Relaxed surfaces of Zr6RuSb2 (P-62m)

Miller indices refer to the conventional cell with roughly a = 7.8 Å, c = 3.7 Å. A slab's termination, or an adsorbate's site, needn't be the most stable one. Unless it was free, the lattice is the bulk crystal's, which may come from another functional.

A (11-20) slab (3 Ru, 6 Sb and 18 Zr atoms), relaxed in r2SCAN with the first 9 atoms held:
27
Lattice="3.6487 0 0 0 13.6386 0 0 0 25.7876" pbc="T T F"
Zr 1.824 6.819 11.437
Zr 0 4.061 11.787
Zr 0 9.578 11.787
Zr 0 0 12.628
Sb 1.824 2.273 13.379
Ru 0 6.819 13.379
Sb 1.824 11.365 13.379
Zr 1.824 5.137 14.35
Zr 1.824 8.501 14.35
Zr 1.824 0 7.54
Zr 0 2.651 8.141
Zr 0 10.988 8.141
Zr 0 6.819 9.031
Ru 0 0 9.299
Sb 1.824 4.573 9.405
Sb 1.824 9.066 9.405
Zr 1.824 1.716 10.442
Zr 1.824 11.923 10.442
Zr 1.824 0 15.404
Zr 0 2.737 15.702
Zr 0 10.901 15.702
Zr 0 6.819 16.425
Sb 1.824 4.591 17.319
Sb 1.824 9.048 17.319
Ru 0 0 17.547
Zr 1.824 1.718 18.12
Zr 1.824 11.92 18.12

A (11-20) slab (3 Ru, 6 Sb and 18 Zr atoms), relaxed in r2SCAN with the first 13 atoms held:
27
Lattice="3.6487 0 0 0 13.6386 0 0 0 25.7876" pbc="T T F"
Zr 1.824 0 6.29
Zr 0 2.651 6.891
Zr 0 10.988 6.891
Zr 0 6.819 7.781
Ru 0 0 8.049
Sb 1.824 4.573 8.155
Sb 1.824 9.066 8.155
Zr 1.824 1.716 9.192
Zr 1.824 11.923 9.192
Zr 1.824 6.819 10.187
Zr 0 4.061 10.537
Zr 0 9.578 10.537
Zr 0 0 11.378
Sb 1.824 2.259 12.138
Sb 1.824 11.379 12.138
Ru 0 6.819 12.251
Zr 1.824 5.144 13.087
Zr 1.824 8.495 13.087
Zr 1.824 0 14.164
Zr 0 2.726 14.452
Zr 0 10.913 14.452
Zr 0 6.819 15.188
Sb 1.824 4.584 16.054
Sb 1.824 9.055 16.054
Ru 0 0 16.31
Zr 1.824 1.718 16.876
Zr 1.824 11.921 16.876

A (11-20) slab (3 Ru, 6 Sb and 18 Zr atoms), relaxed in r2SCAN with the first 14 atoms held:
27
Lattice="3.6487 0 0 0 13.6386 0 0 0 25.7876" pbc="T T F"
Zr 1.824 1.718 6.417
Zr 1.824 11.92 6.417
Ru 0 0 6.991
Sb 1.824 4.591 7.219
Sb 1.824 9.048 7.219
Zr 0 6.819 8.113
Zr 0 2.737 8.835
Zr 0 10.901 8.835
Zr 1.824 0 9.134
Zr 1.824 5.137 10.187
Zr 1.824 8.501 10.187
Sb 1.824 2.273 11.158
Ru 0 6.819 11.158
Sb 1.824 11.365 11.158
Zr 0 0 11.921
Zr 0 4.05 12.761
Zr 0 9.588 12.761
Zr 1.824 6.819 13.132
Zr 1.824 1.715 14.103
Zr 1.824 11.924 14.103
Sb 1.824 4.571 15.145
Sb 1.824 9.068 15.145
Ru 0 0 15.25
Zr 0 6.819 15.531
Zr 0 2.647 16.407
Zr 0 10.992 16.407
Zr 1.824 0 17.009

A (11-20) slab with H added as an adsorbate (1 H, 6 Ru, 12 Sb and 36 Zr atoms), relaxed in r2SCAN with the first 28 atoms held:
55
Lattice="7.2974 0 0 0 13.6386 0 0 0 25.7876" pbc="T T F"
Zr 1.824 1.718 6.417
Zr 5.473 1.718 6.417
Zr 1.824 11.92 6.417
Zr 5.473 11.92 6.417
Ru 0 0 6.991
Ru 3.649 0 6.991
Sb 1.824 4.591 7.219
Sb 5.473 4.591 7.219
Sb 1.824 9.048 7.219
Sb 5.473 9.048 7.219
Zr 0 6.819 8.113
Zr 3.649 6.819 8.113
Zr 0 2.737 8.835
Zr 3.649 2.737 8.835
Zr 0 10.901 8.835
Zr 3.649 10.901 8.835
Zr 1.824 0 9.134
Zr 5.473 0 9.134
Zr 1.824 5.137 10.187
Zr 5.473 5.137 10.187
Zr 1.824 8.501 10.187
Zr 5.473 8.501 10.187
Sb 1.824 2.273 11.158
Sb 5.473 2.273 11.158
Ru 0 6.819 11.158
Ru 3.649 6.819 11.158
Sb 1.824 11.365 11.158
Sb 5.473 11.365 11.158
Zr 3.654 0.007 11.912
Zr 7.293 0.007 11.912
Zr 0.006 4.053 12.757
Zr 3.643 4.053 12.757
Zr 3.655 9.598 12.753
Zr 7.291 9.598 12.753
Zr 5.473 6.85 13.132
Zr 1.824 6.853 13.117
Zr 1.824 11.934 14.008
Zr 5.473 12.041 14.118
Zr 1.824 1.737 14.173
Zr 5.473 1.673 14.161
Sb 1.824 4.638 15.104
Sb 5.473 4.587 15.126
Sb 1.824 9.115 15.114
Sb 5.473 9.173 15.153
Ru 0.198 13.538 15.381
Ru 3.45 13.538 15.381
Zr 3.67 6.877 15.508
Zr 7.276 6.877 15.508
Zr 0.087 11.159 16.362
Zr 3.562 11.159 16.362
Zr 0.039 2.822 16.512
Zr 3.61 2.822 16.512
Zr 5.473 0.334 16.953
Zr 1.824 0.44 17.279
H 1.824 2.511 17.714

A (11-20) slab with H added as an adsorbate (1 H, 6 Ru, 12 Sb and 36 Zr atoms), relaxed in r2SCAN with the first 28 atoms held:
55
Lattice="7.2974 0 0 0 13.6386 0 0 0 25.7876" pbc="T T F"
Zr 1.824 1.718 6.417
Zr 5.473 1.718 6.417
Zr 1.824 11.92 6.417
Zr 5.473 11.92 6.417
Ru 0 0 6.991
Ru 3.649 0 6.991
Sb 1.824 4.591 7.219
Sb 5.473 4.591 7.219
Sb 1.824 9.048 7.219
Sb 5.473 9.048 7.219
Zr 0 6.819 8.113
Zr 3.649 6.819 8.113
Zr 0 2.737 8.835
Zr 3.649 2.737 8.835
Zr 0 10.901 8.835
Zr 3.649 10.901 8.835
Zr 1.824 0 9.134
Zr 5.473 0 9.134
Zr 1.824 5.137 10.187
Zr 5.473 5.137 10.187
Zr 1.824 8.501 10.187
Zr 5.473 8.501 10.187
Sb 1.824 2.273 11.158
Sb 5.473 2.273 11.158
Ru 0 6.819 11.158
Ru 3.649 6.819 11.158
Sb 1.824 11.365 11.158
Sb 5.473 11.365 11.158
Zr 3.649 0.021 11.904
Zr 0 13.629 11.899
Zr 0 4.069 12.759
Zr 3.649 4.051 12.758
Zr 0 9.588 12.766
Zr 3.649 9.601 12.766
Zr 1.827 6.846 13.13
Zr 5.47 6.846 13.13
Zr 1.772 1.691 14.139
Zr 5.525 1.691 14.139
Zr 1.87 11.978 14.065
Zr 5.427 11.978 14.065
Sb 1.83 4.584 15.133
Sb 5.467 4.584 15.133
Sb 1.831 9.13 15.157
Sb 5.467 9.13 15.157
Ru 0 13.463 15.219
Ru 3.649 0.061 15.43
Zr 0 6.855 15.51
Zr 3.649 6.85 15.525
Zr 3.649 2.663 16.431
Zr 0 11.103 16.399
Zr 3.649 11.183 16.38
Zr 0 2.764 16.511
Zr 1.664 0.245 17.129
Zr 5.633 0.245 17.129
H 0 1.369 18.028

A (11-20) slab with H added as an adsorbate (1 H, 6 Ru, 12 Sb and 36 Zr atoms), relaxed in r2SCAN with the first 26 atoms held:
55
Lattice="7.2974 0 0 0 13.6386 0 0 0 25.7876" pbc="T T F"
Zr 1.824 0 6.29
Zr 5.473 0 6.29
Zr 0 2.651 6.891
Zr 3.649 2.651 6.891
Zr 0 10.988 6.891
Zr 3.649 10.988 6.891
Zr 0 6.819 7.781
Zr 3.649 6.819 7.781
Ru 0 0 8.049
Ru 3.649 0 8.049
Sb 1.824 4.573 8.155
Sb 5.473 4.573 8.155
Sb 1.824 9.066 8.155
Sb 5.473 9.066 8.155
Zr 1.824 1.716 9.192
Zr 5.473 1.716 9.192
Zr 1.824 11.923 9.192
Zr 5.473 11.923 9.192
Zr 1.824 6.819 10.187
Zr 5.473 6.819 10.187
Zr 0 4.061 10.537
Zr 3.649 4.061 10.537
Zr 0 9.578 10.537
Zr 3.649 9.578 10.537
Zr 0 0 11.378
Zr 3.649 0 11.378
Sb 1.819 2.264 12.14
Sb 5.478 2.264 12.14
Sb 1.819 11.374 12.14
Sb 5.478 11.374 12.14
Ru 0 6.819 12.218
Ru 3.649 6.819 12.212
Zr 1.824 5.154 13.099
Zr 5.473 5.154 13.099
Zr 1.824 8.485 13.099
Zr 5.473 8.485 13.099
Zr 1.856 0 14.157
Zr 5.441 0 14.157
Zr 3.649 2.753 14.439
Zr 3.649 10.885 14.439
Zr 0 2.72 14.471
Zr 0 10.918 14.471
Zr 0 6.819 15.195
Zr 3.649 6.819 15.199
Sb 1.825 4.582 16.072
Sb 5.473 4.582 16.072
Sb 1.825 9.057 16.072
Sb 5.473 9.057 16.072
Ru 3.649 0 16.276
Ru 0 0 16.364
Zr 1.855 1.732 16.874
Zr 5.442 1.732 16.874
Zr 1.855 11.907 16.874
Zr 5.442 11.907 16.874
H 0 0 18.059

A (11-20) slab (6 Ru, 12 Sb and 36 Zr atoms), relaxed in r2SCAN with the first 28 atoms held:
54
Lattice="7.2974 0 0 0 13.6386 0 0 0 25.7876" pbc="T T F"
Zr 1.824 1.718 6.417
Zr 5.473 1.718 6.417
Zr 1.824 11.92 6.417
Zr 5.473 11.92 6.417
Ru 0 0 6.991
Ru 3.649 0 6.991
Sb 1.824 4.591 7.219
Sb 5.473 4.591 7.219
Sb 1.824 9.048 7.219
Sb 5.473 9.048 7.219
Zr 0 6.819 8.113
Zr 3.649 6.819 8.113
Zr 0 2.737 8.835
Zr 3.649 2.737 8.835
Zr 0 10.901 8.835
Zr 3.649 10.901 8.835
Zr 1.824 0 9.134
Zr 5.473 0 9.134
Zr 1.824 5.137 10.187
Zr 5.473 5.137 10.187
Zr 1.824 8.501 10.187
Zr 5.473 8.501 10.187
Sb 1.824 2.273 11.158
Sb 5.473 2.273 11.158
Ru 0 6.819 11.158
Ru 3.649 6.819 11.158
Sb 1.824 11.365 11.158
Sb 5.473 11.365 11.158
Zr 3.654 0.006 11.915
Zr 7.292 0.006 11.915
Zr 0.004 4.058 12.754
Zr 3.644 4.058 12.754
Zr 3.654 9.602 12.759
Zr 7.292 9.602 12.759
Zr 1.824 6.854 13.119
Zr 5.473 6.859 13.128
Zr 1.824 11.926 14.004
Zr 5.473 12.044 14.117
Zr 1.824 1.728 14.181
Zr 5.473 1.687 14.173
Sb 1.824 4.632 15.111
Sb 5.473 4.596 15.11
Sb 1.824 9.116 15.128
Sb 5.473 9.176 15.16
Ru 0.202 13.532 15.385
Ru 3.446 13.532 15.385
Zr 3.671 6.874 15.51
Zr 7.275 6.874 15.51
Zr 0.083 11.172 16.375
Zr 3.565 11.172 16.375
Zr 0.034 2.808 16.499
Zr 3.615 2.808 16.499
Zr 5.473 0.316 16.954
Zr 1.824 0.437 17.298

A (10-10) slab (2 Ru, 4 Sb and 12 Zr atoms), relaxed in r2SCAN:
18
Lattice="3.6487 0 0 0 7.8742 0 0 0 27.3366" pbc="T T F"
Zr 0 5.625 7.9
Sb 1.824 0.037 8.022
Zr 1.824 2.886 8.612
Ru 0 3.944 10.044
Zr 0 0.692 10.342
Zr 1.824 5.904 10.332
Zr 1.824 2.937 11.892
Sb 1.824 7.872 12.6
Zr 0 5.531 13.025
Zr 0 1.594 14.312
Sb 1.824 3.934 14.736
Zr 1.824 6.874 15.445
Zr 1.824 1.967 17.005
Zr 0 4.629 16.994
Ru 0 0.007 17.293
Zr 1.824 6.823 18.725
Sb 1.824 3.975 19.315
Zr 0 1.688 19.437

A (10-10) slab with H added as an adsorbate (1 H, 4 Ru, 8 Sb and 24 Zr atoms), relaxed in r2SCAN with the first 18 atoms held:
37
Lattice="7.2974 0 0 0 7.8742 0 0 0 27.3366" pbc="T T F"
Zr 0 5.625 6.65
Zr 3.649 5.625 6.65
Sb 1.824 0.037 6.772
Sb 5.473 0.037 6.772
Zr 1.824 2.886 7.362
Zr 5.473 2.886 7.362
Ru 0 3.944 8.794
Ru 3.649 3.944 8.794
Zr 0 0.692 9.092
Zr 3.649 0.692 9.092
Zr 1.824 5.904 9.082
Zr 5.473 5.904 9.082
Zr 1.824 2.937 10.642
Zr 5.473 2.937 10.642
Sb 1.824 7.872 11.35
Sb 5.473 7.872 11.35
Zr 0 5.531 11.775
Zr 3.649 5.531 11.775
Zr 0.003 1.596 13.058
Zr 3.645 1.596 13.058
Sb 1.824 3.947 13.482
Sb 5.473 3.928 13.489
Zr 1.824 6.877 14.209
Zr 5.473 6.881 14.198
Zr 1.824 1.984 15.735
Zr 3.649 4.633 15.739
Zr 7.297 4.633 15.739
Zr 5.473 1.929 15.752
Ru 0.042 0.003 16.062
Ru 3.606 0.003 16.062
Zr 5.473 6.795 17.445
Zr 1.824 6.849 17.584
Sb 1.824 3.993 18.05
Sb 5.473 3.908 18.056
Zr 0.093 1.654 18.22
Zr 3.556 1.654 18.22
H 1.824 0.623 19.028

A (10-10) slab with H added as an adsorbate (1 H, 4 Ru, 8 Sb and 24 Zr atoms), relaxed in r2SCAN with the first 18 atoms held:
37
Lattice="7.2974 0 0 0 7.8742 0 0 0 27.3366" pbc="T T F"
Zr 0 5.625 6.65
Zr 3.649 5.625 6.65
Sb 1.824 0.037 6.772
Sb 5.473 0.037 6.772
Zr 1.824 2.886 7.362
Zr 5.473 2.886 7.362
Ru 0 3.944 8.794
Ru 3.649 3.944 8.794
Zr 0 0.692 9.092
Zr 3.649 0.692 9.092
Zr 1.824 5.904 9.082
Zr 5.473 5.904 9.082
Zr 1.824 2.937 10.642
Zr 5.473 2.937 10.642
Sb 1.824 7.872 11.35
Sb 5.473 7.872 11.35
Zr 0 5.531 11.775
Zr 3.649 5.531 11.775
Zr 0 1.592 13.06
Zr 3.649 1.621 13.075
Sb 1.825 3.937 13.51
Sb 5.472 3.937 13.51
Zr 1.949 6.889 14.197
Zr 5.349 6.889 14.197
Zr 0 4.717 15.745
Ru 0 7.675 15.741
Zr 1.733 1.959 15.8
Zr 5.565 1.959 15.8
Zr 3.649 4.643 15.806
Ru 3.649 0.044 16.066
Zr 1.692 7.019 17.593
Zr 5.606 7.019 17.593
Sb 1.789 4.045 18.08
Sb 5.508 4.045 18.08
Zr 3.649 1.772 18.18
Zr 0 1.738 18.335
H 0 7.608 18.893

A (10-10) slab (4 Ru, 8 Sb and 24 Zr atoms), relaxed in r2SCAN with the first 18 atoms held:
36
Lattice="7.2974 0 0 0 7.8742 0 0 0 27.3366" pbc="T T F"
Zr 0 5.625 6.65
Zr 3.649 5.625 6.65
Sb 1.824 0.037 6.772
Sb 5.473 0.037 6.772
Zr 1.824 2.886 7.362
Zr 5.473 2.886 7.362
Ru 0 3.944 8.794
Ru 3.649 3.944 8.794
Zr 0 0.692 9.092
Zr 3.649 0.692 9.092
Zr 1.824 5.904 9.082
Zr 5.473 5.904 9.082
Zr 1.824 2.937 10.642
Zr 5.473 2.937 10.642
Sb 1.824 7.872 11.35
Sb 5.473 7.872 11.35
Zr 0 5.531 11.775
Zr 3.649 5.531 11.775
Zr 3.65 1.593 13.063
Zr 7.296 1.593 13.063
Sb 1.824 3.933 13.484
Sb 5.473 3.935 13.487
Zr 1.824 6.869 14.192
Zr 5.473 6.878 14.199
Zr 0.003 4.627 15.743
Zr 3.646 4.627 15.743
Zr 1.824 1.971 15.759
Zr 5.473 1.962 15.756
Ru 0.021 0.004 16.042
Ru 3.627 0.004 16.042
Zr 1.824 6.808 17.491
Zr 5.473 6.83 17.463
Sb 1.824 3.966 18.072
Sb 5.473 3.98 18.061
Zr 3.655 1.682 18.187
Zr 7.291 1.682 18.187
